Relaxed point defects in La3Sb5O12 (I-43m)

Each is one defect in a periodic cell, named by the atoms that it adds and removes. Nearby atoms may have rearranged, and its site needn't be the most stable one. Unless it was free, the lattice is the bulk crystal's, which may come from another functional.

Ca in place of one Sb atom (CaLa12O48Sb19, charge -1), relaxed in r2SCAN:
80
Lattice="0 0 -11.1922 0 11.1922 0 11.1922 0 0" pbc="T T T"
Sb 8.044 0.034 -11.163
La 5.546 2.822 -11.159
La 2.825 5.541 -11.163
Sb 0.038 8.042 -11.159
O 10.152 6.797 -10.1
O 6.801 10.148 -10.102
O 4.11 1.188 -10.004
O 1.19 4.111 -10.004
O 6.76 4.505 -9.978
O 4.508 6.754 -9.981
O 9.689 3.675 -9.662
O 3.68 9.683 -9.663
O 7.47 1.548 -9.65
O 1.55 7.461 -9.648
O 4.158 4.155 -9.498
O 7.156 7.153 -9.363
Sb 5.528 5.525 -8.807
La 5.547 0.032 -8.373
Ca 2.745 2.741 -8.45
Sb 8.396 2.809 -8.386
La 0.035 5.545 -8.369
Sb 2.813 8.39 -8.388
Sb 8.393 8.388 -8.408
Sb 11.191 11.187 -8.111
O 9.688 1.531 -7.523
O 1.536 9.682 -7.522
O 1.191 1.189 -7.08
O 9.284 7.124 -7.125
O 7.128 9.275 -7.126
O 4.158 1.691 -7.039
O 1.697 4.156 -7.037
O 10.158 10.153 -6.808
O 6.759 1.216 -6.691
O 9.923 4.515 -6.676
O 1.23 6.758 -6.691
O 4.52 9.92 -6.678
La 2.825 0.03 -5.652
Sb 5.528 2.387 -5.669
Sb 2.398 5.525 -5.668
La 8.41 -0.001 -5.583
La 0.036 2.825 -5.648
Sb 8.706 5.604 -5.589
La 0.005 8.404 -5.583
Sb 5.608 8.704 -5.589
O 9.943 6.682 -4.51
O 6.682 9.948 -4.514
O 10.152 1.094 -4.4
O 4.506 1.215 -4.439
O 1.228 4.504 -4.436
O 1.097 10.147 -4.399
O 9.282 4.068 -4.067
O 4.073 9.276 -4.069
O 7.154 1.828 -4.042
O 1.838 7.153 -4.043
O 1.549 1.547 -3.732
O 9.682 9.678 -3.681
Sb 0.038 0.034 -3.156
La 5.611 -0.001 -2.787
Sb 2.812 2.805 -2.801
Sb 8.391 2.783 -2.806
La 0.004 5.611 -2.789
Sb 2.79 8.389 -2.805
Sb 8.413 8.411 -2.783
Sb 5.608 5.602 -2.49
O 7.127 4.066 -1.916
O 4.071 7.122 -1.92
O 3.679 1.529 -1.509
O 1.535 3.669 -1.509
O 9.683 7.517 -1.515
O 7.511 9.681 -1.518
O 4.52 4.515 -1.273
O 6.683 6.68 -1.249
O 6.8 1.094 -1.048
O 10.158 4.384 -1.04
O 1.095 6.795 -1.046
O 4.379 10.15 -1.041
Sb 11.19 3.08 -0.006
La 8.41 5.615 -0.002
La 5.614 8.406 -0.002
Sb 3.079 11.186 -0.005

Ca in place of one Sb atom (CaLa12O48Sb19, charge +1), loosely relaxed in r2SCAN:
80
Lattice="0 0 -11.1922 0 11.1922 0 11.1922 0 0" pbc="T T T"
Sb 2.869 0.008 -11.183
Sb 7.969 0.017 -11.179
La 5.505 2.802 -11.173
La 8.417 5.65 -11.183
Sb 0.017 8.248 -11.167
O 10.248 6.833 -10.195
O 6.672 10.134 -10.176
O 4.044 1.152 -10.04
O 1.194 4.192 -10.033
O 6.745 4.492 -10.019
O 4.522 6.751 -10.034
O 3.632 9.708 -9.771
O 7.438 1.521 -9.674
O 9.678 3.679 -9.685
O 1.542 7.523 -9.742
O 4.119 4.175 -9.558
O 7.194 7.159 -9.419
Sb 5.514 5.501 -8.848
Ca 2.722 2.711 -8.481
La 5.505 0.019 -8.391
Sb 8.391 2.782 -8.412
La 0.017 5.58 -8.379
Sb 2.802 8.409 -8.449
Sb 8.401 8.375 -8.421
Sb 11.184 11.183 -8.055
O 9.676 1.505 -7.516
O 1.569 9.666 -7.478
O 1.68 4.135 -7.056
O 9.313 7.122 -7.146
O 7.113 9.241 -7.132
O 1.19 1.159 -7.003
O 4.115 1.628 -7.018
O 6.74 1.17 -6.702
O 9.928 4.501 -6.691
O 1.253 6.757 -6.671
O 4.504 9.896 -6.664
O 10.234 10.151 -6.69
Sb 5.509 2.34 -5.693
Sb 2.423 5.453 -5.738
Sb 5.669 8.67 -5.67
La 0.017 2.814 -5.614
Sb 8.739 5.599 -5.587
La 2.821 11.167 -5.59
La 8.415 0.006 -5.545
La 0.094 8.4 -5.497
O 10.031 6.656 -4.532
O 6.666 9.906 -4.517
O 10.252 0.992 -4.37
O 4.515 1.158 -4.442
O 1.253 4.521 -4.435
O 9.308 4.039 -4.071
O 7.188 1.771 -4.034
O 1.851 7.216 -3.975
O 4.001 9.301 -4.007
O 1.54 1.452 -3.671
O 1.362 9.85 -3.687
O 9.745 9.691 -3.626
Sb 0.016 0.03 -2.946
Sb 2.801 2.742 -2.782
Sb 8.399 2.765 -2.816
La 0.096 5.694 -2.791
Sb 2.774 8.423 -2.768
Sb 8.444 8.409 -2.783
La 5.521 11.097 -2.809
Sb 5.67 5.521 -2.523
O 7.11 4.056 -1.954
O 4.003 7.185 -1.89
O 7.434 9.636 -1.559
O 3.628 1.42 -1.482
O 1.568 3.714 -1.525
O 9.744 7.567 -1.498
O 3.643 9.825 -1.366
O 4.504 4.529 -1.296
O 6.668 6.676 -1.288
O 1.36 7.496 -1.342
O 6.669 1.017 -1.06
O 10.236 4.505 -1.038
La 5.524 8.385 -0.094
Sb 11.187 3.14 -0.009
La 2.824 5.606 -0.023

Ca in place of one Sb atom (CaLa12O48Sb19, atomic moments summing to 0.8 μB), loosely relaxed in r2SCAN:
80
Lattice="0 0 -11.1922 0 11.1922 0 11.1922 0 0" pbc="T T T"
La 5.542 2.823 -11.175
La 2.829 5.539 -11.177
Sb 8.054 0.09 -11.104
Sb 0.092 8.045 -11.105
O 10.152 6.8 -10.113
O 6.81 10.149 -10.111
O 4.118 1.19 -10.003
O 1.191 4.123 -10.006
O 6.755 4.522 -10.014
O 4.527 6.752 -10.016
O 9.689 3.683 -9.653
O 3.687 9.683 -9.652
O 7.482 1.552 -9.645
O 1.553 7.474 -9.644
O 4.159 4.156 -9.512
O 7.17 7.166 -9.401
Sb 5.527 5.524 -8.826
La 5.543 0.018 -8.371
Ca 2.748 2.744 -8.45
Sb 8.406 2.821 -8.374
La 0.021 5.539 -8.367
Sb 2.822 8.399 -8.375
Sb 8.391 8.383 -8.399
Sb 0.002 11.189 -8.101
O 9.687 1.54 -7.513
O 1.543 9.681 -7.512
O 1.19 1.188 -7.068
O 9.267 7.111 -7.113
O 7.118 9.255 -7.112
O 4.159 1.682 -7.038
O 1.686 4.156 -7.038
O 10.162 10.16 -6.791
O 6.753 1.179 -6.673
O 9.908 4.534 -6.658
O 1.184 6.754 -6.673
O 4.542 9.907 -6.658
La 2.828 0.015 -5.655
Sb 5.525 2.37 -5.671
La 0.021 2.826 -5.654
Sb 2.372 5.523 -5.671
Sb 8.646 5.599 -5.593
La 11.173 8.402 -5.57
Sb 5.604 8.64 -5.594
La 8.405 11.171 -5.57
O 10.151 1.081 -4.396
O 4.526 1.178 -4.442
O 1.182 4.523 -4.441
O 9.738 6.777 -4.416
O 6.778 9.739 -4.417
O 1.084 10.148 -4.395
O 9.266 4.08 -4.082
O 4.086 9.256 -4.082
O 7.169 1.791 -4.027
O 1.794 7.168 -4.027
O 1.553 1.55 -3.719
O 9.658 9.655 -3.692
Sb 0.092 0.089 -3.152
Sb 2.823 2.818 -2.793
Sb 8.39 2.792 -2.81
La 11.174 5.625 -2.791
Sb 2.797 8.386 -2.807
La 5.629 11.171 -2.787
Sb 8.451 8.449 -2.744
Sb 5.605 5.6 -2.553
O 7.117 4.081 -1.938
O 4.085 7.111 -1.939
O 3.687 1.54 -1.51
O 1.543 3.68 -1.511
O 6.778 6.777 -1.45
O 9.658 7.505 -1.536
O 7.503 9.656 -1.539
O 4.542 4.537 -1.287
O 6.812 1.083 -1.047
O 10.164 4.403 -1.034
O 1.083 6.801 -1.047
O 4.408 10.159 -1.032
Sb 0.001 3.091 -0.004
La 8.406 5.624 -0.023
La 5.628 8.406 -0.02
Sb 3.096 11.188 -0.004

Ca in place of one Sb atom (CaLa12O48Sb19, charge +3), loosely relaxed in r2SCAN:
80
Lattice="0 0 -11.1922 0 11.1922 0 11.1922 0 0" pbc="T T T"
Sb 0.056 3.039 -11.165
La 5.429 2.782 -11.103
O 10.307 6.744 -10.223
O 6.578 10.169 -10.173
O 6.656 4.497 -9.968
O 4.536 6.666 -10.016
O 1.368 3.836 -9.804
O 3.513 1.528 -9.662
O 7.386 1.539 -9.655
O 9.729 3.642 -9.699
O 1.603 7.484 -9.735
O 3.711 9.69 -9.698
O 7.168 7.131 -9.334
O 4.011 4.143 -9.232
Sb 5.643 5.644 -8.735
La 5.43 0.088 -8.411
Sb 2.818 2.826 -8.365
Sb 8.422 2.762 -8.431
La 0.053 5.561 -8.395
Sb 2.85 8.432 -8.433
Sb 8.405 8.401 -8.407
Sb 0.053 0.03 -8.156
O 9.726 1.492 -7.552
O 1.612 9.748 -7.49
O 1.365 1.389 -7.357
O 9.351 7.147 -7.154
O 1.893 4.054 -7.139
O 7.171 9.327 -7.132
O 4.008 1.959 -7.046
O 6.653 1.227 -6.696
O 10.024 4.517 -6.675
O 1.245 6.666 -6.665
O 4.537 10.018 -6.67
O 10.322 10.233 -6.735
Sb 5.649 8.735 -5.655
La 8.402 0 -5.598
La 0.052 2.796 -5.63
Sb 2.497 5.581 -5.613
Sb 8.779 5.595 -5.597
La 0.057 8.397 -5.555
La 2.805 11.19 -5.592
Sb 5.64 2.455 -5.545
O 4.531 1.175 -4.525
O 1.244 4.53 -4.529
O 10.019 6.675 -4.517
O 6.657 9.967 -4.503
O 10.304 0.971 -4.446
O 7.167 1.855 -4.06
O 4.016 9.234 -4.143
O 9.352 4.036 -4.043
O 1.882 7.153 -4.04
O 1.358 9.832 -3.869
O 1.599 1.462 -3.711
O 9.73 9.695 -3.643
Sb 0.056 11.167 -3.039
Sb 2.849 2.761 -2.763
Sb 8.406 2.782 -2.79
La 0.056 5.638 -2.798
Sb 2.835 8.357 -2.828
Sb 8.421 8.424 -2.769
La 5.432 11.107 -2.791
Sb 5.65 5.533 -2.458
O 4.016 7.042 -1.956
O 7.173 4.058 -1.861
O 3.704 1.493 -1.503
O 9.73 7.552 -1.497
O 3.501 9.658 -1.53
O 7.391 9.654 -1.54
O 1.613 3.705 -1.447
O 1.362 7.329 -1.367
O 4.538 4.52 -1.175
O 6.658 6.688 -1.228
O 6.572 1.016 -1.02
O 10.324 4.458 -0.961
La 5.436 8.4 -0.084
La 2.811 5.595 -0.001
La 8.404 5.593 -0.002
Sb 0.057 8.149 -0.028
Ca 2.705 11.189 -0.001
Sb 7.914 11.191 -0.003

Ca in place of one Sb atom (CaLa12O48Sb19, charge +2, atomic moments summing to 0.8 μB), loosely relaxed in r2SCAN:
80
Lattice="0 0 -11.1922 0 11.1922 0 11.1922 0 0" pbc="T T T"
Sb 7.928 0.012 -11.182
Sb 0.035 2.994 -11.174
La 8.39 5.561 -11.17
Sb 0.021 8.034 -11.166
La 5.429 2.772 -11.095
La 2.795 5.533 -11.144
O 10.17 6.759 -10.102
O 6.613 10.184 -10.145
O 6.636 4.487 -9.951
O 4.511 6.669 -9.972
O 1.346 3.804 -9.817
O 3.522 1.506 -9.682
O 9.73 3.642 -9.675
O 3.686 9.649 -9.684
O 7.403 1.554 -9.638
O 1.56 7.427 -9.624
O 7.142 7.118 -9.299
O 4.01 4.12 -9.234
Sb 5.627 5.64 -8.718
La 5.434 0.095 -8.419
Sb 2.816 2.821 -8.365
Sb 8.419 2.786 -8.407
La 0.062 5.549 -8.374
Sb 2.833 8.409 -8.391
Sb 8.404 8.392 -8.41
Sb 0.036 0.02 -8.2
O 9.731 1.519 -7.55
O 1.563 9.756 -7.535
O 1.348 1.38 -7.389
O 1.873 4.035 -7.157
O 7.157 9.342 -7.153
O 4.011 1.956 -7.067
O 9.317 7.162 -7.122
O 10.232 10.22 -6.826
O 6.638 1.246 -6.704
O 10.005 4.538 -6.653
O 4.542 10.026 -6.697
O 1.227 6.67 -6.647
La 2.796 0.046 -5.657
Sb 5.661 8.761 -5.679
La 8.392 0.024 -5.63
La 0.061 2.821 -5.642
Sb 8.76 5.616 -5.574
La 0.007 8.423 -5.597
Sb 5.629 2.477 -5.549
Sb 2.479 5.68 -5.514
O 4.514 1.219 -4.524
O 1.227 4.547 -4.523
O 9.983 6.701 -4.49
O 6.672 9.983 -4.526
O 10.172 1.092 -4.433
O 1.146 10.12 -4.336
O 4.041 9.281 -4.174
O 7.143 1.889 -4.071
O 9.319 4.066 -4.028
O 1.905 7.164 -4.032
O 1.562 1.568 -3.767
O 9.687 9.713 -3.666
Sb 0.023 0.03 -3.158
Sb 2.835 2.799 -2.784
Sb 8.404 2.781 -2.796
La 0.009 5.595 -2.77
Sb 2.973 8.389 -2.804
Sb 8.412 8.429 -2.766
La 5.49 11.149 -2.793
Sb 5.662 5.513 -2.432
O 4.04 7.017 -1.915
O 7.159 4.041 -1.849
O 3.686 1.509 -1.54
O 9.686 7.531 -1.479
O 3.947 9.729 -1.461
O 7.426 9.675 -1.523
O 1.564 3.657 -1.441
O 4.541 4.496 -1.166
O 6.67 6.668 -1.21
O 1.146 6.854 -1.073
O 6.612 1.05 -1.007
O 10.232 4.367 -0.974
La 5.49 8.398 -0.042
Ca 2.818 11.151 -0.04
